Relaxed structures from a DFT study of CH3NC(CH3)NCH2 adsorbed on Co/Si-terminated CoSi(100) precovered with 6.8 SiCl per nm²

They can include metastable forms and reference structures, such as a clean host or a free molecule. Learned potentials proposed many of the starting structures, and made any amorphous part.

A slab (C4Cl8Co48H8N2Si56), relaxed in rev-vdW-DF2 with the first 48 atoms held:
126
Lattice="12.4992 0 0 -3.1248 9.3744 0 0 0 25" pbc="T T F"
Co 0 2.219 6
Co 6.25 2.219 6
Co 3.125 5.344 6
Co 9.374 5.344 6
Co 0 8.469 6
Co 6.25 8.469 6
Si 0.983 0 6.055
Si 7.232 0 6.055
Si 4.107 3.125 6.055
Si 10.357 3.125 6.055
Si 0.983 6.25 6.055
Si 7.232 6.25 6.055
Si 4.687 0.58 6.874
Si 10.937 0.58 6.874
Co 2.468 1.562 6.929
Co 8.718 1.562 6.929
Si 1.562 3.704 6.874
Si 7.812 3.704 6.874
Co -0.657 4.687 6.929
Co 5.593 4.687 6.929
Si -1.562 6.829 6.874
Si 4.687 6.829 6.874
Co 2.468 7.812 6.929
Co 8.718 7.812 6.929
Co 4.687 2.468 8.21
Co 10.937 2.468 8.21
Co 1.562 5.593 8.21
Co 7.812 5.593 8.21
Co -1.562 8.718 8.21
Co 4.687 8.718 8.21
Si 0.58 1.562 8.264
Si 6.829 1.562 8.264
Si 3.704 4.687 8.264
Si 9.954 4.687 8.264
Si 0.58 7.812 8.264
Si 6.829 7.812 8.264
Co 5.344 0 9.139
Co 11.594 0 9.139
Si 3.125 0.983 9.084
Si 9.374 0.983 9.084
Co 2.219 3.125 9.139
Co 8.469 3.125 9.139
Si 0 4.107 9.084
Si 6.25 4.107 9.084
Co -0.906 6.25 9.139
Co 5.344 6.25 9.139
Si 3.125 7.232 9.084
Si 9.374 7.232 9.084
Co 6.255 2.212 10.406
Co 3.114 5.332 10.445
Co 9.388 5.35 10.449
Co 6.262 8.462 10.406
Si 4.101 9.366 10.444
Co 0 2.218 10.461
Si 4.1 3.124 10.48
Si 10.358 3.122 10.469
Si 0.986 6.245 10.524
Si 7.235 6.258 10.487
Co -0.008 8.46 10.451
Si -2.132 9.368 10.524
Si 4.697 0.549 11.315
Si 10.929 0.565 11.291
Co 8.72 1.554 11.272
Si 1.576 3.73 11.324
Si 7.812 3.705 11.272
Co -0.619 4.694 11.308
Co 5.632 4.658 11.292
Si 4.699 6.769 11.301
Si -1.538 6.854 11.33
Co 8.721 7.831 11.35
Co 2.467 1.55 11.384
Co 2.459 7.778 11.354
Co 4.685 8.668 12.499
Co 4.715 2.488 12.572
Co 10.893 2.395 12.687
Si 9.984 4.632 12.71
Co 7.826 5.575 12.686
Si 0.617 1.52 12.806
Si 6.835 1.533 12.768
Si 3.745 4.671 12.848
Si 6.801 7.772 12.821
Co -1.464 8.716 12.836
Co 1.59 5.584 12.857
Si 0.65 7.761 12.898
Si 9.253 0.825 13.376
Co 8.455 3.064 13.417
Si -0.133 3.982 13.413
Si 6.268 3.956 13.441
Si 9.356 7.155 13.412
Si 3.296 0.986 13.527
Co 5.405 6.063 13.488
Si 3.221 7.186 13.543
Co 2.281 9.307 13.502
Co 2.181 3.109 13.57
Co -0.987 6.12 13.564
Co 8.376 9.37 13.593
Si 11.088 1.744 14.929
Si 8.321 4.708 14.93
Si 1.429 4.683 15.074
N 3.742 7.283 15.235
Si -1.212 9.002 15.225
N 6.05 0.042 15.336
Si 10.238 5.983 15.435
C 4.856 6.365 15.38
Si 9.066 8.345 15.517
Si 2.181 2.032 15.57
H 5.341 2.001 15.553
H 4.562 5.418 15.854
H 5.7 6.819 15.918
C 3.574 8.423 15.931
C 5.966 1.283 16.091
H 6.966 1.73 16.209
Si 0.145 2.948 16.208
Cl 9.541 1.725 16.406
Cl 0.216 8.272 16.56
Cl 7.156 4.546 16.679
Cl 1.998 5.57 16.88
H 5.532 1.127 17.088
Cl 3.312 2.445 17.285
Cl 7.979 8.149 17.28
C 4.086 8.499 17.337
Cl -1.789 5.709 17.448
H 4.866 9.264 17.452
H 4.49 7.53 17.651
H 3.256 8.767 18.01
Cl -0.243 2.797 18.233

A slab (Cl8Co48Si56), relaxed in rev-vdW-DF2 with the first 48 atoms held:
112
Lattice="12.4992 0 0 -3.1248 9.3744 0 0 0 25" pbc="T T F"
Co 0 2.219 6
Co 6.25 2.219 6
Co 3.125 5.344 6
Co 9.374 5.344 6
Co 0 8.469 6
Co 6.25 8.469 6
Si 0.983 0 6.055
Si 7.232 0 6.055
Si 4.107 3.125 6.055
Si 10.357 3.125 6.055
Si 0.983 6.25 6.055
Si 7.232 6.25 6.055
Si 4.687 0.58 6.874
Si 10.937 0.58 6.874
Co 2.468 1.562 6.929
Co 8.718 1.562 6.929
Si 1.562 3.704 6.874
Si 7.812 3.704 6.874
Co -0.657 4.687 6.929
Co 5.593 4.687 6.929
Si -1.562 6.829 6.874
Si 4.687 6.829 6.874
Co 2.468 7.812 6.929
Co 8.718 7.812 6.929
Co 4.687 2.468 8.21
Co 10.937 2.468 8.21
Co 1.562 5.593 8.21
Co 7.812 5.593 8.21
Co -1.562 8.718 8.21
Co 4.687 8.718 8.21
Si 0.58 1.562 8.264
Si 6.829 1.562 8.264
Si 3.704 4.687 8.264
Si 9.954 4.687 8.264
Si 0.58 7.812 8.264
Si 6.829 7.812 8.264
Co 5.344 0 9.139
Co 11.594 0 9.139
Si 3.125 0.983 9.084
Si 9.374 0.983 9.084
Co 2.219 3.125 9.139
Co 8.469 3.125 9.139
Si 0 4.107 9.084
Si 6.25 4.107 9.084
Co -0.906 6.25 9.139
Co 5.344 6.25 9.139
Si 3.125 7.232 9.084
Si 9.374 7.232 9.084
Co -0.009 2.209 10.409
Co 6.265 2.245 10.418
Co 3.134 5.35 10.425
Co 9.366 5.335 10.447
Co -0.013 8.442 10.422
Co 6.246 8.475 10.428
Si 7.231 0.027 10.508
Si 4.114 3.144 10.509
Si 10.348 3.128 10.499
Si 0.976 6.224 10.497
Si 7.229 6.257 10.509
Si -2.144 9.341 10.477
Si 4.7 0.581 11.262
Si 10.91 0.576 11.297
Co 2.519 1.508 11.298
Si 1.591 3.688 11.279
Si 7.807 3.708 11.333
Si -1.567 6.786 11.332
Si 4.723 6.833 11.286
Co 2.471 7.795 11.271
Co 8.704 7.807 11.347
Co 8.71 1.573 11.358
Co -0.63 4.669 11.36
Co 5.611 4.694 11.364
Si 0.616 1.542 12.575
Co 4.728 2.439 12.611
Co 10.964 2.447 12.684
Co 1.594 5.533 12.676
Co 7.834 5.612 12.736
Si 0.57 7.828 12.725
Co -1.537 8.655 12.655
Co 4.718 8.73 12.654
Si 10.032 4.645 12.765
Si 6.844 7.837 12.904
Si 6.853 1.547 12.998
Si 3.754 4.583 12.977
Si 3.139 7.077 13.285
Co 2.211 2.957 13.414
Co 2.211 9.258 13.426
Co 11.61 0.052 13.521
Si 9.358 0.959 13.528
Co 8.453 3.156 13.514
Si 0.079 3.955 13.548
Si 6.244 4.037 13.517
Co 5.288 6.218 13.508
Si 9.324 7.213 13.52
Si 3.236 0.892 13.554
Co -0.807 6.113 13.677
Si -2.152 9.282 14.812
Si 1.125 6.333 14.931
Si 11.623 1.848 14.951
Si 8.39 4.91 14.972
Si 4.685 7.407 15.281
Si 1.531 2.192 15.372
Si 2.408 8.302 15.439
Si 10.531 5.782 15.515
Cl 1.732 5.068 16.503
Cl -2.136 8.083 16.636
Cl 10.492 1.84 16.697
Cl 7.206 4.907 16.693
Cl 5.951 8.221 16.708
Cl 2.196 2.026 17.336
Cl 2.001 9.077 17.327
Cl -1.469 5.078 17.402
